Relaxed structures: Im-3m Ta(100) on Fd-3m La2Sn2O7(100)

5 cells of Ta(100) on 1 of La2Sn2O7(100), with [012] along [011]; the film is strained by +2.8% and +2.8% in the plane and −3.7% along its normal. The learned potential PET-MAD placed the film on the substrate, for up to three pairs of terminations. DFT then relaxed up to 6 Å on each side of the interface, with the rest of the substrate held and the rest of the film rigid, and the same atoms of each slab alone.

The interface (14 La, 49 O, 14 Sn and 35 Ta atoms), relaxed in r2SCAN+rVV10:
112
Lattice="7.5693 0 0 0 7.5693 0 0 0 43.2" pbc="T T F"
Sn 3.788 1.858 7.189
La 7.564 5.153 7.218
O 3.788 7.557 7.749
O 7.568 7.235 7.979
O 2.194 2.33 8.227
O 5.38 2.328 8.232
O 1.998 5.298 8.272
O 5.567 5.295 8.273
O 0 3.703 9.017
La 1.86 7.494 9.314
La 5.706 7.495 9.32
Sn 1.9 3.805 9.658
Sn 5.671 3.805 9.661
O 3.785 3.799 10.463
O 3.782 7.556 10.783
O 1.6 2.229 10.952
O 5.968 2.231 10.953
O 1.589 5.351 10.983
O 5.979 5.352 10.98
O 7.565 0.002 11.341
Sn -0.001 1.875 12.214
La 3.782 1.855 12.178
Sn 0 5.702 12.236
La 3.783 5.716 12.203
O 0 3.785 13.099
O 1.554 1.554 13.577
O 6.015 1.554 13.577
O 3.785 3.785 13.577
O 1.554 6.015 13.577
O 6.015 6.015 13.577
O 3.785 0 14.055
Sn 1.892 0 14.915
Sn 5.677 0 14.915
La 1.892 3.785 14.915
La 5.677 3.785 14.915
O 0 0 15.775
O 2.23 1.554 16.253
O 5.339 1.554 16.253
O 0 3.785 16.253
O 2.23 6.015 16.253
O 5.339 6.015 16.253
O 3.785 3.785 16.731
La 0 1.892 17.591
Sn 3.785 1.892 17.591
La 0 5.677 17.591
Sn 3.785 5.677 17.591
O 3.785 0 18.451
O 0 0 18.93
O 2.23 2.23 18.93
O 5.339 2.23 18.93
O 2.23 5.339 18.93
O 5.339 5.339 18.93
O 0 3.785 19.408
La 1.962 0.023 20.174
La 5.617 0.007 20.21
Sn 1.921 3.777 20.233
Sn 5.64 3.786 20.242
O 3.767 3.77 21.213
O 1.692 5.424 21.5
O 5.95 5.367 21.542
O 1.637 2.159 21.62
O 5.904 2.24 21.64
O 3.784 0.035 21.779
O 7.56 0.057 21.881
Sn 0.068 5.736 22.623
Sn 7.542 1.86 22.776
La 3.698 1.939 23.074
La 3.698 5.706 23.067
O 0.198 3.812 23.222
O 6.283 6.139 24.098
O 1.484 6.397 24.081
O 5.862 1.58 24.306
O 1.045 1.703 24.652
O 3.855 3.833 24.696
La 6.302 3.826 24.937
O 3.832 7.482 25.031
Sn 0.087 7.187 25.385
Ta 5.202 0.724 26.293
Ta 2.732 6.77 26.519
Ta 1.14 2.208 26.615
Ta 3.837 3.674 26.703
Ta 7.114 5.13 27.3
Ta 0.246 0.002 28.169
Ta 3.249 1.366 28.208
Ta 6.24 2.759 28.239
Ta 4.689 5.947 28.239
Ta 1.844 4.423 28.32
Ta 5.525 0.637 29.848
Ta 2.514 6.718 29.848
Ta 1.003 2.11 29.871
Ta 4.031 3.636 29.858
Ta 7.049 5.172 29.934
Ta 3.285 1.389 31.439
Ta 6.313 2.903 31.439
Ta 1.772 4.417 31.439
Ta 4.799 5.93 31.439
Ta 0.258 7.444 31.439
Ta 5.556 0.632 33.054
Ta 1.015 2.146 33.054
Ta 4.042 3.66 33.054
Ta 7.07 5.174 33.054
Ta 2.529 6.688 33.054
Ta 3.281 1.388 34.692
Ta 6.309 2.902 34.692
Ta 1.767 4.416 34.692
Ta 4.795 5.93 34.692
Ta 0.253 7.444 34.692
Ta 5.55 0.631 36.058
Ta 1.008 2.145 36.058
Ta 4.036 3.659 36.058
Ta 7.064 5.172 36.058
Ta 2.522 6.686 36.058

The slab of Fd-3m La2Sn2O7(100) alone (14 La, 49 O and 14 Sn atoms), relaxed in r2SCAN+rVV10:
77
Lattice="7.5693 0 0 0 7.5693 0 0 0 32" pbc="T T F"
Sn 3.788 1.858 6.958
La 7.564 5.153 6.987
O 3.788 7.557 7.518
O 7.568 7.235 7.748
O 2.194 2.33 7.997
O 5.38 2.328 8.001
O 1.998 5.298 8.041
O 5.567 5.295 8.042
O 0 3.703 8.787
La 1.86 7.494 9.084
La 5.706 7.495 9.089
Sn 1.9 3.805 9.428
Sn 5.671 3.805 9.431
O 3.785 3.799 10.233
O 3.782 7.556 10.553
O 1.6 2.229 10.722
O 5.968 2.231 10.723
O 1.589 5.351 10.753
O 5.979 5.352 10.75
O 7.565 0.002 11.111
La 3.782 1.855 11.948
Sn -0.001 1.875 11.984
Sn 0 5.702 12.006
La 3.783 5.716 11.972
O 0 3.785 12.869
O 1.554 1.554 13.347
O 6.015 1.554 13.347
O 3.785 3.785 13.347
O 1.554 6.015 13.347
O 6.015 6.015 13.347
O 3.785 0 13.825
Sn 1.892 0 14.685
Sn 5.677 0 14.685
La 1.892 3.785 14.685
La 5.677 3.785 14.685
O 0 0 15.545
O 2.23 1.554 16.023
O 5.339 1.554 16.023
O 0 3.785 16.023
O 2.23 6.015 16.023
O 5.339 6.015 16.023
O 3.785 3.785 16.501
La 0 1.892 17.361
Sn 3.785 1.892 17.361
La 0 5.677 17.361
Sn 3.785 5.677 17.361
O 3.785 0 18.221
O 0 0 18.699
O 2.23 2.23 18.699
O 5.339 2.23 18.699
O 2.23 5.339 18.699
O 5.339 5.339 18.699
O 0 3.785 19.177
La 5.554 0 19.918
Sn 5.682 3.785 20.016
La 1.932 0 20.081
Sn 1.911 3.785 20.058
O 3.824 3.785 20.915
O 6.061 2.099 21.241
O 6.061 5.47 21.241
O 3.807 0 21.387
O 1.551 2.209 21.389
O 1.551 5.361 21.389
O 0.568 0 22.485
Sn 7.512 1.94 22.653
Sn 7.512 5.629 22.653
La 3.894 1.936 22.871
La 3.894 5.633 22.871
O 7.487 3.785 23.223
O 5.964 1.747 23.971
O 5.964 5.822 23.971
O 3.401 0 24.213
O 4.118 3.785 24.247
Sn 1.493 0 24.494
O 1.119 1.872 24.5
O 1.119 5.697 24.5
La 6.151 3.784 25.077

The strained slab of Im-3m Ta(100) alone (35 Ta atoms), relaxed in r2SCAN+rVV10:
35
Lattice="7.5693 0 0 0 7.5693 0 0 0 22.4" pbc="T T F"
Ta 5.594 0.583 6.603
Ta 1.051 2.096 6.603
Ta 4.08 3.61 6.603
Ta 7.107 5.124 6.602
Ta 2.565 6.638 6.603
Ta 3.323 1.34 7.961
Ta 6.351 2.853 7.962
Ta 1.809 4.367 7.962
Ta 4.837 5.881 7.962
Ta 0.295 7.395 7.962
Ta 5.596 0.583 9.581
Ta 1.055 2.097 9.581
Ta 4.082 3.611 9.58
Ta 7.11 5.124 9.581
Ta 2.568 6.638 9.58
Ta 3.327 1.34 11.196
Ta 6.355 2.854 11.196
Ta 1.813 4.368 11.196
Ta 4.841 5.882 11.196
Ta 0.3 7.396 11.196
Ta 5.598 0.583 12.811
Ta 1.056 2.097 12.811
Ta 4.084 3.611 12.811
Ta 7.112 5.125 12.811
Ta 2.57 6.639 12.811
Ta 3.323 1.34 14.449
Ta 6.351 2.853 14.449
Ta 1.809 4.367 14.449
Ta 4.837 5.881 14.449
Ta 0.295 7.395 14.449
Ta 5.592 0.582 15.815
Ta 1.05 2.096 15.815
Ta 4.078 3.61 15.815
Ta 7.106 5.124 15.815
Ta 2.564 6.637 15.815

The interface (14 La, 49 O, 14 Sn and 35 Ta atoms), relaxed in r2SCAN+rVV10:
112
Lattice="7.5693 0 0 0 7.5693 0 0 0 46.08" pbc="T T F"
O 2.099 5.888 7.12
O 5.457 5.877 7.111
La 7.564 5.438 7.958
Sn 3.781 5.92 8.129
O 3.782 0.034 9.311
O 7.566 7.157 9.464
O 2.341 5.162 9.6
O 5.231 5.166 9.6
O 0 3.719 10.052
La 1.871 7.433 10.684
La 5.694 7.432 10.685
Sn 1.823 3.87 10.991
Sn 5.745 3.87 10.989
O 3.784 3.662 11.719
O 1.549 2.185 12.08
O 6.021 2.187 12.08
O 3.783 7.54 12.19
O 1.559 5.381 12.275
O 6.011 5.38 12.274
O 7.566 0.009 12.706
Sn 0 1.873 13.513
La 3.784 1.853 13.488
La 3.785 5.713 13.547
Sn 0 5.726 13.579
O 0 3.785 14.389
O 1.554 1.554 14.867
O 6.015 1.554 14.867
O 3.785 3.785 14.867
O 1.554 6.015 14.867
O 6.015 6.015 14.867
O 3.785 0 15.345
Sn 1.892 0 16.205
Sn 5.677 0 16.205
La 1.892 3.785 16.205
La 5.677 3.785 16.205
O 0 0 17.065
O 2.23 1.554 17.543
O 5.339 1.554 17.543
O 0 3.785 17.543
O 2.23 6.015 17.543
O 5.339 6.015 17.543
O 3.785 3.785 18.021
La 0 1.892 18.881
Sn 3.785 1.892 18.881
La 0 5.677 18.881
Sn 3.785 5.677 18.881
O 3.785 0 19.741
O 0 0 20.219
O 2.23 2.23 20.219
O 5.339 2.23 20.219
O 2.23 5.339 20.219
O 5.339 5.339 20.219
O 0 3.785 20.698
La 5.633 0.006 21.523
Sn 5.637 3.784 21.522
La 1.93 0.002 21.575
Sn 1.918 3.786 21.563
O 3.782 3.787 22.374
O 5.979 5.35 22.835
O 3.808 0.024 22.879
O 5.972 2.229 22.867
O 1.612 2.213 22.966
O 1.6 5.359 22.961
O 0.068 0.001 23.389
Sn 7.516 1.939 24.11
Sn 7.5 5.625 24.11
La 3.869 5.68 24.346
La 3.848 1.908 24.389
O 0.15 3.779 24.966
O 4.249 3.808 25.473
O 6.203 6.002 25.598
O 6.28 1.552 25.652
O 3.876 7.564 25.74
Sn 5.552 0.053 26.923
La 6.028 3.796 26.867
O 4.646 2.067 27.745
O 4.546 5.29 28.202
Ta 5.813 6.304 29.533
Ta 4.592 1.721 29.584
Ta 3.244 4.835 29.587
Ta 1.567 0.319 29.781
Ta 0.126 3.199 29.907
Ta 0.774 5.57 31.078
Ta 6.868 0.937 31.176
Ta 2.365 2.525 31.181
Ta 5.339 3.974 31.202
Ta 3.8 7.025 31.179
Ta 1.568 0.188 32.77
Ta 4.61 1.72 32.791
Ta 0.086 3.248 32.785
Ta 3.079 4.743 32.79
Ta 6.128 6.272 32.774
Ta 6.901 0.958 34.374
Ta 2.36 2.472 34.374
Ta 5.387 3.986 34.374
Ta 0.846 5.5 34.374
Ta 3.873 7.013 34.374
Ta 1.603 0.201 35.989
Ta 4.63 1.715 35.989
Ta 0.089 3.229 35.989
Ta 3.116 4.743 35.989
Ta 6.144 6.257 35.989
Ta 6.897 0.957 37.627
Ta 2.355 2.471 37.627
Ta 5.383 3.985 37.627
Ta 0.841 5.499 37.627
Ta 3.869 7.013 37.627
Ta 1.596 0.2 38.993
Ta 4.624 1.714 38.993
Ta 0.083 3.228 38.993
Ta 3.11 4.742 38.993
Ta 6.138 6.255 38.993

The interface (14 La, 49 O, 14 Sn and 35 Ta atoms), relaxed in r2SCAN+rVV10:
112
Lattice="7.5693 0 0 0 7.5693 0 0 0 44.8" pbc="T T F"
O 2.371 5.312 6.693
La 0.355 5.143 7.909
Sn 3.703 5.51 8.078
O 5.357 4.564 8.66
O 4.165 7.289 8.765
O 0.045 7.038 8.937
O 2.5 2.347 9.273
O 2.227 5.332 9.4
O 0.009 3.722 9.766
La 2.046 0.318 10.066
La 5.886 7.566 10.396
Sn 1.935 3.702 10.603
Sn 5.741 3.844 10.574
O 3.889 3.81 11.396
O 3.84 0.027 11.685
O 6.057 2.164 11.654
O 6.036 5.465 11.699
O 1.599 2.163 11.887
O 1.573 5.165 11.968
O 0.005 0 12.299
La 3.775 1.84 13.135
Sn 0.011 5.699 13.149
La 3.709 5.725 13.084
Sn 0.015 1.865 13.155
O 0 3.785 13.989
O 1.554 1.554 14.467
O 6.015 1.554 14.467
O 3.785 3.785 14.467
O 1.554 6.015 14.467
O 6.015 6.015 14.467
O 3.785 0 14.945
Sn 1.892 0 15.805
Sn 5.677 0 15.805
La 1.892 3.785 15.805
La 5.677 3.785 15.805
O 0 0 16.666
O 2.23 1.554 17.143
O 5.339 1.554 17.143
O 0 3.785 17.143
O 2.23 6.015 17.143
O 5.339 6.015 17.143
O 3.785 3.785 17.622
La 0 1.892 18.482
Sn 3.785 1.892 18.482
La 0 5.677 18.482
Sn 3.785 5.677 18.482
O 3.785 0 19.342
O 0 0 19.82
O 2.23 2.23 19.82
O 5.339 2.23 19.82
O 2.23 5.339 19.82
O 5.339 5.339 19.82
O 0 3.785 20.298
Sn 1.906 3.785 21.136
Sn 5.662 3.755 21.141
La 1.925 0.037 21.178
La 5.642 0.069 21.173
O 3.776 3.785 22.042
O 1.563 2.235 22.414
O 5.931 5.328 22.443
O 6.069 2.231 22.471
O 3.802 0.005 22.628
O 1.637 5.358 22.576
O 7.533 7.519 22.818
Sn 7.503 5.643 23.637
Sn 0.057 1.832 23.779
La 3.871 5.552 23.825
La 3.559 1.913 24.065
O 0.08 3.805 24.498
O 1.602 1.136 24.867
O 6.157 6.087 25.098
O 6.115 1.49 25.209
O 4.139 3.833 25.219
La 6.11 3.798 26.304
Sn 6.713 7.568 26.553
O 4.666 7.148 27.225
O 5.045 2.296 28.058
Ta 3.856 0.768 28.683
Ta 5.086 5.795 28.75
Ta 0.71 6.956 28.848
Ta 2.086 4.053 28.943
Ta 6.869 2.094 28.956
Ta 4.472 3.229 30.136
Ta 1.568 1.627 30.333
Ta 7.439 4.66 30.257
Ta 6.004 0.071 30.433
Ta 2.955 6.208 30.359
Ta 3.726 0.94 31.893
Ta 6.77 2.43 31.907
Ta 2.222 3.917 31.892
Ta 5.26 5.386 31.901
Ta 0.731 6.939 31.966
Ta 6.02 0.16 33.496
Ta 1.478 1.674 33.496
Ta 4.506 3.188 33.496
Ta 7.533 4.701 33.496
Ta 2.992 6.215 33.496
Ta 3.749 0.917 35.111
Ta 6.776 2.431 35.111
Ta 2.235 3.945 35.111
Ta 5.263 5.458 35.111
Ta 0.721 6.972 35.111
Ta 6.015 0.159 36.748
Ta 1.473 1.673 36.748
Ta 4.501 3.187 36.748
Ta 7.529 4.701 36.748
Ta 2.987 6.215 36.748
Ta 3.743 0.916 38.114
Ta 6.77 2.429 38.114
Ta 2.229 3.943 38.114
Ta 5.256 5.457 38.114
Ta 0.715 6.971 38.114
